Relaxed point defects in TaNbO4 (I41/a)

Each is one defect in a periodic cell, named by the atoms that it adds and removes. Nearby atoms may have rearranged, and its site needn't be the most stable one. Unless it was free, the lattice is the bulk crystal's, which may come from another functional.

One Ta vacancy (Nb16O64Ta15, charge +1), loosely relaxed in r2SCAN:
95
Lattice="-6.8409 -6.8409 -3.0058 -6.8409 6.8409 -3.0058 0 0 -12.0232" pbc="T T T"
Ta -11.959 -1.651 -16.658
O -11.875 0.27 -16.583
O -10.622 -1.782 -15.071
O -9.711 1.724 -15.072
O -7.144 1.706 -14.989
O -6.659 5.196 -14.897
Nb -8.646 -1.773 -14.845
O -5.031 -3.601 -13.605
Nb -5.124 -1.632 -13.606
O -5.179 3.15 -13.567
O -8.525 -0.199 -13.481
O -5.168 0.365 -13.529
Ta -8.684 1.85 -13.501
O -8.499 3.767 -13.52
O -8.604 -3.257 -13.351
O -12.011 0.176 -13.339
Nb -1.831 -1.664 -12.202
Ta -8.428 -1.702 -12.14
O -9.999 1.719 -12.073
O -7.183 1.709 -12.091
O -3.241 1.734 -12.06
Ta -5.248 1.836 -12.136
O -6.449 5.107 -12.074
O -7.191 -5.112 -12.049
O -10.456 -1.73 -11.91
O -6.49 -1.72 -11.948
O -3.777 -1.694 -11.931
Ta -8.421 5.136 -11.89
O -5.147 0.332 -10.786
Ta -8.366 -4.988 -10.659
Nb -1.675 1.58 -10.688
O -8.503 3.572 -10.692
O -8.578 -0.322 -10.607
O -8.566 -3.059 -10.523
O -12.034 0.392 -10.509
O -5.149 2.981 -10.523
O -1.703 -0.358 -10.449
Nb -5.129 5.079 -10.387
O -5.177 -3.639 -10.337
Ta -5.129 -1.622 -10.316
Nb -8.569 1.608 -10.322
Nb -5.217 -5.118 -9.229
O -6.722 -1.652 -9.105
O -3.535 -1.749 -9.089
O -10.656 -1.6 -9.089
O -7.258 -5.126 -9.032
Nb -5.016 1.338 -9.03
O -3.081 1.637 -8.974
Nb -8.686 -1.653 -8.864
O -10.106 1.729 -8.936
O -6.994 1.66 -8.945
O -6.656 5.04 -8.878
Nb -5.129 -1.623 -7.691
Ta -8.541 1.831 -7.669
Ta -5.129 4.948 -7.629
O -5.185 -3.795 -7.529
O -8.603 -3.24 -7.495
O -1.67 -0.213 -7.535
O -11.975 0.43 -7.532
O -5.091 3.048 -7.509
Nb -11.998 -1.549 -7.367
O -8.512 -0.159 -7.354
O -8.537 3.75 -7.418
O -5.119 0.326 -7.288
Nb -1.816 -1.775 -6.17
Ta -8.427 -1.74 -6.154
O -3.097 1.719 -6.232
Ta -5.318 -5.134 -6.083
O -6.495 5.214 -6.088
O -7.245 -5.104 -6.006
O -6.492 -1.809 -5.989
O -3.774 -1.814 -5.978
O -9.863 1.715 -6.02
O -7.095 1.751 -6.046
O -10.449 -1.726 -5.939
Ta -8.448 5.149 -5.87
Ta -5.035 1.73 -5.789
Nb -11.826 1.759 -5.7
O -8.549 -3.077 -4.568
O -5.196 0.115 -4.592
O -5.154 3.339 -4.596
O -8.519 3.631 -4.579
O -5.123 -3.808 -4.516
O -8.535 -0.381 -4.545
O -1.76 -0.321 -4.524
Nb -8.371 1.557 -4.517
Nb -2.092 1.588 -4.506
Ta -5.133 -1.831 -4.377
Ta -8.512 -4.995 -4.298
Nb -5.027 1.726 -3.223
O -6.947 -5.109 -3.069
O -6.651 -1.782 -3.099
O -3.608 -1.673 -3.116
O -3.087 1.75 -2.785
O -1.691 -0.132 -1.632

One Nb vacancy (Nb15O64Ta16, charge +1), loosely relaxed in r2SCAN:
95
Lattice="-6.8409 -6.8409 -3.0058 -6.8409 6.8409 -3.0058 0 0 -12.0232" pbc="T T T"
O -11.928 0.194 -16.433
O -7.345 -5.16 -15.161
O -7.201 1.781 -15.059
O -10.562 -1.73 -15.016
O -9.959 1.726 -15.027
O -6.702 5.161 -14.881
Nb -8.546 -1.72 -14.835
Ta -5.091 5.027 -13.695
O -8.546 -0.122 -13.565
O -11.991 0.404 -13.588
Nb -5.341 -1.642 -13.531
O -5.172 0.37 -13.493
O -8.538 3.759 -13.522
O -5.206 -3.638 -13.416
O -8.54 -3.284 -13.386
Nb -12.007 -1.526 -13.435
Ta -8.504 1.839 -13.393
O -5.079 3.039 -13.33
Ta -5.196 -5.173 -12.303
Ta -8.434 -1.687 -12.201
Nb -1.835 -1.68 -12.187
O -10.04 1.735 -12.137
O -7.006 1.711 -12.099
O -3.081 1.696 -12.083
O -6.45 5.076 -12.112
O -7.157 -5.16 -12.05
O -3.809 -1.712 -11.969
O -10.479 -1.636 -11.963
Ta -8.388 5.101 -11.87
O -6.497 -1.668 -11.818
Ta -5.043 1.658 -11.809
O -5.116 -3.837 -10.703
O -8.581 -3.092 -10.657
Nb -8.537 1.567 -10.672
Ta -11.931 -1.58 -10.576
Nb -1.596 1.577 -10.65
O -5.147 3.208 -10.561
O -8.579 -0.366 -10.472
O -5.104 0.153 -10.494
Ta -8.587 -5.007 -10.419
O -1.698 -0.358 -10.399
O -11.95 0.4 -10.414
O -8.542 3.575 -10.435
Ta -5.095 -1.906 -10.285
O -7.049 -5.102 -9.159
O -6.7 -1.821 -9.106
O -3.51 -1.793 -9.06
Nb -5.034 1.709 -9.088
O -10.624 -1.793 -9.047
O -9.974 1.66 -8.976
O -7.133 1.706 -8.979
O -3.089 1.698 -9.021
Nb -5.125 -4.817 -8.919
Nb -8.647 -1.797 -8.877
O -6.605 5.198 -8.8
Ta -11.963 1.615 -8.632
Nb -5.103 -1.906 -7.689
O -1.681 -0.147 -7.663
O -5.196 0.189 -7.568
Ta -8.552 1.845 -7.646
O -8.536 -0.217 -7.491
O -11.951 0.155 -7.51
O -5.18 3.171 -7.498
O -8.61 3.77 -7.476
O -8.491 -3.254 -7.295
O -5.096 -3.848 -7.195
Nb -1.707 -1.649 -6.187
Ta -5.262 1.607 -6.209
Ta -8.416 -1.67 -6.134
O -9.797 1.688 -6.085
O -7.226 1.685 -6.096
O -3.27 1.703 -6.13
O -7.108 -5.17 -5.988
O -6.456 -1.687 -5.967
O -3.715 -1.614 -6.001
O -6.536 5.164 -6.04
O -10.364 -1.729 -5.911
Ta -8.468 5.151 -5.883
O -5.228 3.019 -4.763
Ta -8.564 -4.988 -4.718
Nb -1.739 1.632 -4.705
O -5.077 -3.657 -4.557
O -5.149 0.392 -4.599
O -8.503 3.622 -4.575
O -8.501 -3.079 -4.502
Ta -5.028 -1.712 -4.495
O -8.484 -0.334 -4.521
Nb -8.766 1.592 -4.543
O -1.754 -0.305 -4.433
Nb -5.148 4.989 -4.287
O -6.524 -1.635 -3.229
O -3.739 -1.657 -3.006
O -3.201 1.778 -3.014
Nb -5.229 1.975 -3.035
O -1.783 -0.162 -1.569

One Nb vacancy (Nb15O64Ta16, charge +3), loosely relaxed in r2SCAN:
95
Lattice="-6.8409 -6.8409 -3.0058 -6.8409 6.8409 -3.0058 0 0 -12.0232" pbc="T T T"
O -11.944 0.197 -16.444
Ta -11.992 1.664 -15.299
O -7.333 -5.161 -15.183
O -10.565 -1.74 -15.223
O -9.905 1.731 -15.008
O -7.211 1.811 -15.002
O -6.732 5.171 -14.949
Nb -8.574 -1.705 -14.824
Nb -8.381 -5.262 -13.659
Ta -5.162 5.035 -13.741
Nb -11.623 -1.553 -13.561
O -11.863 0.377 -13.58
Nb -5.395 -1.651 -13.47
O -8.495 -0.09 -13.519
O -5.186 0.365 -13.486
O -8.53 3.786 -13.514
O -5.191 -3.644 -13.399
O -8.551 -3.304 -13.419
Ta -8.464 1.857 -13.372
O -5.136 3.05 -13.356
Ta -8.595 -1.7 -12.201
Nb -1.879 -1.678 -12.185
O -3.081 1.697 -12.075
O -9.948 1.768 -12.087
O -7.13 -5.186 -12.04
O -3.857 -1.704 -12.007
O -7.066 1.734 -12.029
O -6.402 5.131 -12.008
O -6.562 -1.703 -11.871
Ta -8.357 5.147 -11.896
O -10.613 -1.658 -11.831
Ta -5.064 1.66 -11.839
O -5.089 -3.846 -10.689
O -8.491 3.605 -10.658
O -8.586 -3.093 -10.644
O -8.582 -0.339 -10.596
O -5.055 3.218 -10.568
O -5.125 0.147 -10.534
Ta -8.555 -5.007 -10.414
Ta -12.077 -1.592 -10.362
O -1.712 -0.362 -10.441
O -12.003 0.38 -10.409
Nb -8.531 1.595 -10.368
Ta -5.103 -1.913 -10.297
O -7.017 -5.089 -9.151
O -10.602 -1.752 -9.088
O -6.677 -1.785 -9.099
O -3.526 -1.738 -9.076
Nb -4.974 1.695 -9.125
Nb -8.439 5.119 -9.144
O -10.065 1.674 -8.957
O -3.034 1.653 -8.999
O -6.42 5.182 -9.004
Nb -5.07 -4.867 -8.905
Nb -8.616 -1.756 -8.883
O -7.023 1.698 -8.906
Ta -12.029 1.646 -8.596
Nb -5.081 -1.913 -7.676
Ta -8.55 1.834 -7.663
O -1.628 -0.197 -7.589
O -5.158 0.169 -7.559
O -8.553 -0.204 -7.459
O -11.983 0.134 -7.533
O -5.178 3.163 -7.501
O -8.586 3.772 -7.444
O -8.528 -3.242 -7.322
O -5.113 -3.863 -7.194
Ta -5.265 1.606 -6.241
Ta -8.486 -1.673 -6.123
O -9.831 1.691 -6.065
O -7.22 1.678 -6.055
O -3.249 1.684 -6.136
O -7.15 -5.16 -5.994
O -6.5 -1.674 -5.968
O -3.635 -1.672 -5.975
O -6.659 5.144 -6.036
O -10.429 -1.72 -5.927
O -5.207 3.011 -4.788
Ta -8.6 -4.98 -4.704
Nb -1.728 1.627 -4.713
Ta -5.065 -1.689 -4.618
O -5.163 0.382 -4.604
Nb -8.762 1.59 -4.582
O -8.529 3.636 -4.562
O -5.134 -3.627 -4.538
O -8.499 -3.068 -4.497
O -8.471 -0.349 -4.498
O -1.728 -0.33 -4.454
Nb -5.175 4.99 -4.346
O -6.47 -1.654 -3.117
Nb -5.232 1.964 -3.062
O -3.833 -1.652 -3.013
O -3.215 1.774 -3.016
Ta -1.836 -1.694 -2.865
O -1.793 -0.164 -1.564

One Nb vacancy (Nb15O64Ta16, charge -1), loosely relaxed in r2SCAN:
95
Lattice="-6.8409 -6.8409 -3.0058 -6.8409 6.8409 -3.0058 0 0 -12.0232" pbc="T T T"
O -12.064 0.171 -16.54
O -10.597 -1.672 -15.071
O -7.446 -5.207 -14.955
O -10.212 1.711 -15.032
Nb -8.72 4.875 -14.982
Nb -8.537 -1.688 -14.88
O -7.013 1.857 -14.941
Ta -8.616 1.884 -13.727
Ta -5.1 5.03 -13.747
O -5.318 -3.626 -13.557
Nb -5.427 -1.623 -13.573
Nb -12.109 -1.532 -13.57
O -12.051 0.428 -13.568
O -8.738 -3.268 -13.47
O -8.613 -0.092 -13.488
O -5.199 0.333 -13.511
O -5.065 3.062 -13.32
O -8.556 3.791 -13.266
Ta -5.339 -5.15 -12.462
Ta -8.436 -1.686 -12.268
O -3.13 1.572 -12.222
O -6.488 5.145 -12.218
O -3.839 -1.796 -12.081
O -7.112 1.668 -12.112
O -7.268 -5.13 -12.03
O -10.537 -1.626 -12.048
O -9.869 1.746 -11.952
O -6.514 -1.713 -11.853
Ta -5.076 1.673 -11.799
Ta -8.39 5.185 -11.746
O -5.181 -3.83 -10.81
O -8.599 -3.016 -10.71
Ta -11.83 -1.625 -10.579
Nb -8.331 1.546 -10.586
O -8.546 -0.398 -10.537
O -1.815 -0.399 -10.47
O -5.149 0.06 -10.537
Nb -2.093 1.563 -10.472
O -5.224 3.297 -10.537
O -8.472 3.581 -10.497
O -11.856 0.346 -10.429
Ta -8.512 -4.933 -10.268
Ta -5.076 -1.908 -10.313
Nb -5.063 1.692 -9.203
Nb -4.987 -4.855 -9.1
O -6.671 -1.888 -9.114
O -10.579 -1.817 -9.053
Nb -8.451 5.161 -9.138
O -3.508 -1.7 -9.02
O -9.854 1.593 -8.964
O -7.196 1.65 -8.961
O -6.926 -5.007 -8.931
Nb -8.599 -1.977 -8.923
Ta -11.884 1.586 -8.759
O -6.498 5.231 -8.773
O -3.1 1.7 -8.731
Nb -8.548 -4.945 -7.672
Nb -5.084 -1.93 -7.709
O -11.94 0.158 -7.586
O -5.212 0.198 -7.583
O -1.614 -0.08 -7.472
O -5.165 3.148 -7.518
O -8.59 3.687 -7.491
O -8.504 -0.394 -7.422
Ta -8.666 1.626 -7.377
O -4.994 -3.886 -7.304
O -8.463 -3.006 -7.195
Ta -5.213 1.589 -6.227
Ta -8.441 5.22 -6.208
O -6.527 5.158 -6.092
O -7.055 -5.176 -5.952
O -10.345 -1.671 -5.986
O -6.464 -1.67 -6.024
O -3.67 -1.615 -6.049
O -9.853 1.676 -5.999
O -7.188 1.708 -6.035
O -3.267 1.725 -6.039
Ta -8.416 -1.597 -5.715
O -5.191 3.023 -4.772
O -5.026 -3.664 -4.67
O -8.64 3.871 -4.748
Ta -4.985 -1.735 -4.593
O -5.12 0.39 -4.613
Ta -8.39 -5.22 -4.515
O -8.5 -3.166 -4.495
O -1.748 -0.172 -4.501
O -8.489 -0.149 -4.414
Nb -8.603 1.924 -4.289
Nb -5.117 4.992 -4.301
O -6.503 -1.647 -3.303
O -3.778 -1.628 -3.088
Nb -5.03 1.972 -3.051
O -6.734 4.993 -3.017
O -3.077 1.775 -2.928
O -1.725 -0.376 -1.614

One Nb vacancy (Nb15O64Ta16, charge -3), loosely relaxed in r2SCAN:
95
Lattice="-6.8409 -6.8409 -3.0058 -6.8409 6.8409 -3.0058 0 0 -12.0232" pbc="T T T"
O -12.016 0.152 -16.499
O -10.573 -1.695 -15.087
O -7.075 -5.103 -15.047
O -10.157 1.7 -15.037
O -7.032 1.755 -14.972
Nb -8.615 -1.696 -14.852
O -6.7 5.071 -14.939
Ta -8.611 1.831 -13.741
Ta -5.104 5.024 -13.729
Nb -5.193 -1.6 -13.639
O -11.972 0.417 -13.598
O -5.214 -3.595 -13.512
O -5.175 0.365 -13.492
O -8.551 3.745 -13.475
O -8.585 -3.242 -13.413
Nb -11.962 -1.518 -13.418
O -8.583 -0.141 -13.404
O -5.14 3.059 -13.325
Ta -5.297 -5.145 -12.454
Ta -8.422 -1.71 -12.172
Nb -1.831 -1.718 -12.181
O -7.2 1.706 -12.206
O -3.289 1.708 -12.075
O -6.465 5.108 -12.097
O -7.179 -5.13 -11.995
O -3.782 -1.751 -11.984
O -9.874 1.753 -12.001
O -6.504 -1.702 -11.907
O -10.447 -1.64 -11.926
Ta -8.394 5.113 -11.874
Ta -5.279 1.676 -11.771
O -5.135 -3.837 -10.784
Nb -1.746 1.561 -10.676
O -8.57 -3.086 -10.611
Ta -11.95 -1.564 -10.625
O -5.151 3.289 -10.57
O -1.697 -0.388 -10.455
O -8.529 -0.348 -10.496
O -5.088 0.085 -10.525
Nb -8.239 1.569 -10.484
O -8.491 3.583 -10.504
Ta -8.576 -5.011 -10.403
O -11.939 0.383 -10.423
Ta -5.104 -1.906 -10.321
O -6.981 -5.098 -9.074
O -10.604 -1.777 -9.082
O -6.697 -1.827 -9.115
O -3.509 -1.764 -9.094
Nb -5.177 1.697 -9.146
Nb -4.968 -4.836 -9.046
O -9.927 1.674 -8.969
O -3.161 1.719 -8.936
O -6.632 5.219 -8.871
Nb -8.655 -1.774 -8.838
O -7.194 1.717 -8.743
Nb -5.092 -1.927 -7.722
O -1.662 -0.153 -7.653
O -11.91 0.152 -7.573
O -5.165 0.162 -7.58
O -8.531 -0.213 -7.468
O -5.175 3.192 -7.502
O -8.583 3.794 -7.494
Ta -8.786 1.841 -7.435
O -5.07 -3.881 -7.281
O -8.499 -3.277 -7.333
Ta -5.279 1.626 -6.284
Nb -1.781 -1.66 -6.182
Ta -8.408 -1.714 -6.13
O -3.274 1.686 -6.077
O -6.506 5.146 -6.055
O -6.454 -1.696 -6.008
O -3.74 -1.64 -6.003
O -9.88 1.71 -5.967
O -7.2 1.689 -6.035
O -7.129 -5.171 -5.939
O -10.356 -1.711 -5.913
Ta -8.436 5.139 -5.884
Ta -5.232 -5.199 -5.675
O -5.174 3.017 -4.778
Nb -1.71 1.604 -4.713
O -5.064 -3.614 -4.616
O -8.511 -0.358 -4.566
O -5.144 0.384 -4.605
O -8.532 3.609 -4.637
O -8.514 -3.082 -4.523
Ta -5.099 -1.66 -4.43
O -1.719 -0.332 -4.439
Ta -8.536 -5.024 -4.288
Nb -8.576 1.57 -4.35
Nb -5.11 4.996 -4.319
O -6.637 -1.64 -3.211
O -3.639 -1.638 -3.068
O -3.106 1.754 -2.977
Nb -5 2.019 -3.042
O -1.724 -0.177 -1.608

One O vacancy (Nb16O63Ta16, charge +2), loosely relaxed in r2SCAN:
95
Lattice="-6.8409 -6.8409 -3.0058 -6.8409 6.8409 -3.0058 0 0 -12.0232" pbc="T T T"
O -12.06 0.164 -16.422
Ta -11.893 1.724 -15.16
O -7.232 -5.201 -15.06
O -10.622 -1.713 -15.108
O -7.169 1.818 -15.054
Nb -8.741 4.789 -15.024
Nb -8.676 -1.691 -14.878
Nb -5.248 -1.578 -13.704
Ta -8.654 1.878 -13.659
Ta -5.155 5.013 -13.685
O -11.828 0.386 -13.614
O -8.54 -3.249 -13.492
O -8.603 -0.125 -13.49
O -5.133 0.382 -13.512
O -5.322 -3.562 -13.402
Nb -11.974 -1.587 -13.388
O -5.091 3.07 -13.445
O -8.482 3.796 -13.297
O -7.092 1.689 -12.26
Ta -8.408 -1.684 -12.239
O -3.796 -1.728 -12.089
O -6.495 5.156 -12.064
O -7.151 -5.154 -11.992
O -3.044 1.649 -12.047
O -9.882 1.747 -12.045
O -10.421 -1.671 -11.948
O -6.497 -1.669 -11.93
Nb -11.875 1.729 -11.85
Ta -5.149 1.706 -11.876
Ta -8.407 5.164 -11.771
O -8.562 -3.047 -10.717
O -4.957 -3.784 -10.623
O -5.032 0.132 -10.635
Nb -8.314 1.538 -10.599
O -5.09 3.272 -10.645
O -8.483 -0.38 -10.496
O -1.716 -0.418 -10.509
O -8.457 3.59 -10.504
Ta -5.095 -1.823 -10.378
O -11.921 0.195 -10.398
Nb -1.607 1.52 -10.432
Ta -8.586 -4.957 -10.308
Nb -5.112 1.699 -9.208
O -6.966 -5.063 -9.145
O -10.569 -1.767 -9.075
O -6.635 -1.836 -9.103
O -3.543 -1.734 -9.117
Ta -11.961 1.678 -9.085
Nb -8.653 -1.999 -8.954
O -9.911 1.644 -9.009
O -3.088 1.695 -9.024
O -7.108 1.653 -8.849
O -6.636 5.177 -8.847
Nb -8.543 -4.961 -7.686
Nb -5.079 -1.625 -7.684
Ta -8.564 1.598 -7.558
Ta -5.084 5.003 -7.649
O -1.676 -0.117 -7.516
O -11.962 0.346 -7.522
O -5.14 0.325 -7.483
O -5.159 3.069 -7.497
O -8.561 3.668 -7.496
O -8.545 -0.391 -7.446
O -5.058 -3.622 -7.312
Nb -11.97 -1.637 -7.323
O -8.544 -3.011 -7.224
Ta -8.42 5.203 -6.228
Nb -1.799 -1.686 -6.125
O -9.96 1.714 -6.131
O -7.248 1.677 -6.057
O -3.296 1.709 -6.068
O -6.513 5.173 -6.068
O -10.429 -1.668 -5.954
O -6.495 -1.676 -6.014
O -7.131 -5.157 -5.941
O -3.761 -1.673 -5.933
Ta -5.292 1.681 -5.911
Nb -11.883 1.715 -5.793
Ta -8.423 -1.626 -5.729
O -8.577 3.814 -4.753
O -5.178 3.231 -4.712
O -5.173 0.226 -4.554
O -5.135 -3.781 -4.52
O -8.545 -3.184 -4.529
O -8.629 -0.159 -4.473
O -1.72 -0.177 -4.516
Ta -5.122 -1.829 -4.42
Nb -8.87 1.878 -4.298
O -6.697 -1.682 -3.265
O -3.668 -1.694 -3.06
Nb -5.177 1.776 -3.136
O -3.13 1.73 -2.966
O -6.718 5.077 -2.997
O -1.739 -0.375 -1.611
Ta -1.748 1.607 -1.568

One O vacancy (Nb16O63Ta16, charge +4), loosely relaxed in r2SCAN:
95
Lattice="-6.8409 -6.8409 -3.0058 -6.8409 6.8409 -3.0058 0 0 -12.0232" pbc="T T T"
O -12.119 0.106 -16.478
O -10.55 -1.697 -15.182
O -7.295 -5.192 -15.044
O -7.141 1.878 -15.03
Nb -8.779 4.851 -15.012
Nb -8.445 -1.673 -14.85
Ta -5.173 4.967 -13.758
Ta -8.651 1.91 -13.718
O -5.376 -3.556 -13.551
Nb -11.713 -1.576 -13.645
O -5.204 0.392 -13.57
O -11.798 0.451 -13.588
O -8.688 -3.27 -13.483
Nb -5.485 -1.571 -13.482
O -8.685 -0.066 -13.507
O -5.1 3.046 -13.326
O -8.479 3.831 -13.296
Ta -8.478 -1.662 -12.258
Ta -5.347 -5.163 -12.191
O -3.095 1.601 -12.188
O -7.111 1.674 -12.212
O -7.259 -5.112 -12.088
O -3.878 -1.74 -12.091
O -10.601 -1.625 -11.974
O -9.797 1.828 -11.972
O -6.433 5.154 -11.991
O -6.546 -1.732 -11.789
Ta -5.134 1.66 -11.812
Ta -8.388 5.198 -11.778
O -4.879 -3.837 -10.736
O -8.648 -3.018 -10.724
Nb -8.232 1.559 -10.591
O -8.514 -0.352 -10.532
O -1.758 -0.402 -10.473
O -5.083 0.048 -10.539
O -11.89 0.339 -10.467
Nb -2.041 1.571 -10.497
O -5.049 3.286 -10.541
O -8.411 3.647 -10.484
Ta -8.535 -4.931 -10.305
Ta -5.075 -1.899 -10.288
Nb -5.128 1.671 -9.221
O -6.899 -4.963 -9.129
O -6.662 -1.872 -9.068
O -10.602 -1.743 -9.084
Nb -8.427 5.171 -9.065
Nb -4.953 -4.902 -8.962
Nb -8.609 -1.967 -8.961
O -3.507 -1.722 -9.032
O -9.842 1.604 -8.968
O -6.395 5.216 -9.014
Ta -11.82 1.504 -8.923
O -7.185 1.662 -8.873
O -3.108 1.64 -8.833
Nb -8.498 -4.932 -7.697
Nb -5.072 -1.871 -7.668
O -5.169 0.216 -7.559
O -1.577 -0.13 -7.478
O -12.001 0.219 -7.486
O -5.17 3.091 -7.528
O -8.562 3.685 -7.482
O -8.542 -0.376 -7.433
Ta -8.554 1.653 -7.399
Ta -5.165 5.018 -7.448
O -5.017 -3.817 -7.199
O -8.525 -2.99 -7.227
Ta -5.197 1.501 -6.087
O -10.024 1.672 -6.116
O -3.243 1.698 -6.062
O -6.597 5.188 -6.143
O -7.054 -5.174 -5.966
O -10.448 -1.675 -5.988
O -6.502 -1.669 -5.98
O -3.626 -1.65 -5.979
O -7.183 1.641 -6.045
Ta -8.491 -1.574 -5.763
Nb -11.986 1.677 -5.791
O -5.204 3.028 -4.799
O -8.597 3.857 -4.761
Ta -8.441 -5.163 -4.618
Ta -5.04 -1.83 -4.639
O -5.125 0.326 -4.555
O -5.109 -3.765 -4.527
O -8.518 -3.134 -4.513
O -1.691 -0.153 -4.515
O -8.604 -0.169 -4.447
Nb -8.78 1.915 -4.335
Nb -5.188 4.972 -4.339
O -6.469 -1.626 -3.245
Ta -1.801 -1.581 -3.176
O -3.808 -1.661 -3.096
O -3.102 1.793 -2.977
Nb -5.1 1.934 -3.031
O -6.764 5.023 -3.002
O -1.771 -0.35 -1.612

One O vacancy (Nb16O63Ta16, charge +5, atomic moments summing to 0.9 μB), loosely relaxed in r2SCAN:
95
Lattice="-6.8409 -6.8409 -3.0058 -6.8409 6.8409 -3.0058 0 0 -12.0232" pbc="T T T"
O -12.124 0.108 -16.421
O -10.554 -1.703 -15.185
O -7.288 -5.212 -15.041
O -7.146 1.844 -15.041
Nb -8.784 4.847 -15.013
Nb -8.454 -1.677 -14.855
Ta -8.65 1.9 -13.721
Ta -5.177 5.003 -13.729
O -5.375 -3.572 -13.564
Nb -11.709 -1.573 -13.635
O -5.202 0.368 -13.551
O -11.795 0.458 -13.585
O -8.687 -3.278 -13.49
Nb -5.485 -1.606 -13.48
O -8.674 -0.073 -13.502
O -5.106 3.065 -13.379
O -8.462 3.826 -13.307
Ta -8.48 -1.669 -12.259
Ta -5.347 -5.153 -12.174
O -3.094 1.608 -12.186
O -7.108 1.682 -12.224
O -7.257 -5.108 -12.083
O -3.872 -1.74 -12.096
O -10.594 -1.622 -11.966
O -9.793 1.828 -11.976
O -6.428 5.138 -11.981
O -6.544 -1.739 -11.791
Ta -5.135 1.68 -11.82
Ta -8.388 5.193 -11.78
O -4.878 -3.819 -10.732
O -8.647 -3.02 -10.721
O -5.078 0.069 -10.555
Nb -8.233 1.557 -10.595
O -8.513 -0.353 -10.532
O -1.749 -0.412 -10.48
O -11.887 0.343 -10.48
Nb -2.031 1.563 -10.496
O -5.037 3.292 -10.537
O -8.413 3.645 -10.483
Ta -8.537 -4.935 -10.301
Ta -5.074 -1.878 -10.289
Nb -5.131 1.681 -9.222
O -6.896 -4.961 -9.128
O -6.66 -1.862 -9.06
O -10.611 -1.757 -9.087
Nb -8.435 5.167 -9.063
Nb -4.953 -4.903 -8.967
Nb -8.607 -1.959 -8.967
O -3.505 -1.724 -9.036
Ta -11.815 1.541 -8.952
O -9.842 1.611 -8.977
O -6.392 5.223 -9.022
O -7.184 1.655 -8.872
O -3.109 1.637 -8.836
Nb -8.499 -4.94 -7.696
Nb -5.07 -1.84 -7.664
O -1.58 -0.134 -7.481
O -12.005 0.224 -7.521
O -5.167 0.235 -7.532
O -5.175 3.106 -7.52
O -8.564 3.684 -7.48
Ta -5.167 5.052 -7.46
O -8.553 -0.38 -7.428
Ta -8.559 1.649 -7.404
O -5.014 -3.789 -7.207
O -8.555 -2.994 -7.24
Ta -5.203 1.558 -6.103
O -10.027 1.66 -6.119
O -3.247 1.72 -6.054
O -6.59 5.174 -6.135
O -7.05 -5.164 -5.969
O -10.485 -1.698 -5.992
O -6.507 -1.675 -5.98
O -3.628 -1.645 -5.971
O -7.191 1.658 -6.034
Ta -8.483 -1.592 -5.773
Nb -11.987 1.658 -5.793
O -8.585 3.849 -4.752
O -5.194 3.042 -4.711
Ta -8.439 -5.174 -4.62
Ta -5.042 -1.833 -4.634
O -5.13 0.336 -4.582
O -5.107 -3.768 -4.518
O -8.519 -3.141 -4.518
O -8.628 -0.181 -4.468
O -1.679 -0.159 -4.507
Nb -5.187 5.03 -4.368
Nb -8.795 1.906 -4.326
O -6.471 -1.614 -3.242
Ta -1.808 -1.586 -3.17
O -3.814 -1.661 -3.09
Nb -5.1 1.804 -3.014
O -3.099 1.761 -2.969
O -6.732 5.037 -3.004
O -1.761 -0.36 -1.605

One interstitial Ta atom (Nb16O64Ta17, charge +1), relaxed in r2SCAN:
97
Lattice="-6.8409 -6.8409 -3.0058 -6.8409 6.8409 -3.0058 0 0 -12.0232" pbc="T T T"
O -11.994 0.137 -16.48
O -10.562 -1.732 -15.054
Nb -8.653 -2.046 -15
O -7.051 1.713 -15.029
O -10.056 1.559 -14.861
O -6.698 5.06 -14.909
Nb -8.53 -4.972 -13.728
Ta -8.487 1.57 -13.658
Ta -5.106 4.982 -13.713
Nb -5.044 -1.52 -13.592
O -5.146 0.412 -13.554
O -5.058 -3.582 -13.463
O -8.515 -0.4 -13.463
O -8.543 3.641 -13.547
Nb -11.981 -1.621 -13.386
O -12.135 0.467 -13.445
O -8.531 -3.019 -13.251
O -5.163 3.05 -13.323
Ta -8.407 5.174 -12.345
Ta -5.189 -5.14 -12.229
Nb -1.837 -1.695 -12.188
O -3.286 1.637 -12.122
O -9.848 1.731 -12.085
O -7.17 1.658 -12.082
O -7.136 -5.122 -12.007
O -6.481 -1.683 -11.969
Ta -13.672 0.001 -12.026
O -6.48 5.142 -12.046
O -3.777 -1.653 -11.889
O -10.474 -1.647 -11.947
Ta -8.411 -1.622 -11.79
Ta -5.224 1.651 -11.811
O -8.548 3.786 -10.845
O -5.037 -3.75 -10.732
O -8.589 -3.135 -10.555
O -1.637 -0.184 -10.601
O -5.086 3.188 -10.591
O -8.544 -0.196 -10.483
O -5.156 0.152 -10.513
O -12.151 0.438 -10.539
Ta -8.491 -5.167 -10.425
Ta -5.107 -1.84 -10.297
Nb -8.521 1.853 -10.34
O -6.976 -4.711 -9.07
O -6.709 -1.728 -9.126
O -10.659 -1.637 -9.08
Nb -4.961 1.692 -9.129
Nb -8.782 4.668 -9.087
Nb -4.879 -4.668 -8.951
O -3.506 -1.596 -9.02
O -10.155 1.596 -9.019
O -3.001 1.64 -8.96
O -6.685 4.713 -8.971
Nb -8.7 -1.69 -8.909
O -6.952 1.729 -8.913
Nb -5.141 -1.852 -7.699
Ta -8.554 1.841 -7.742
O -5.116 0.197 -7.556
Ta -5.17 5.17 -7.615
O -1.51 -0.436 -7.502
O -8.504 -0.151 -7.525
O -5.073 3.139 -7.485
O -8.576 -3.187 -7.447
O -12.023 0.185 -7.438
O -8.623 3.75 -7.307
O -5.113 -3.785 -7.194
Ta -5.249 1.626 -6.252
Ta -8.438 -1.649 -6.227
O -3.187 1.649 -6.093
O -9.884 1.654 -6.149
O -7.179 1.684 -6.07
O -7.18 -5.141 -5.992
O -6.491 -1.656 -5.957
O -3.813 -1.729 -5.954
O -6.525 5.123 -6.032
O -10.375 -1.634 -5.915
Nb -11.824 1.696 -5.85
Ta -8.472 5.141 -5.809
Ta -5.254 -5.171 -5.692
O -5.129 3.02 -4.787
O -8.498 -3.048 -4.715
Nb -1.68 1.622 -4.653
O -1.526 -0.467 -4.595
O -5.146 0.402 -4.576
O -8.603 3.583 -4.575
O -5.118 -3.64 -4.49
O -8.514 -0.411 -4.483
Ta -5.174 -1.566 -4.381
Nb -8.615 1.521 -4.447
Ta -8.556 -4.98 -4.325
Nb -5.13 4.974 -4.311
O -3.605 -1.558 -3.179
O -6.963 -5.059 -3.131
O -6.609 -1.712 -3.009
O -3.099 1.733 -2.983
Nb -5.008 2.048 -3.039
O -1.667 -0.135 -1.559
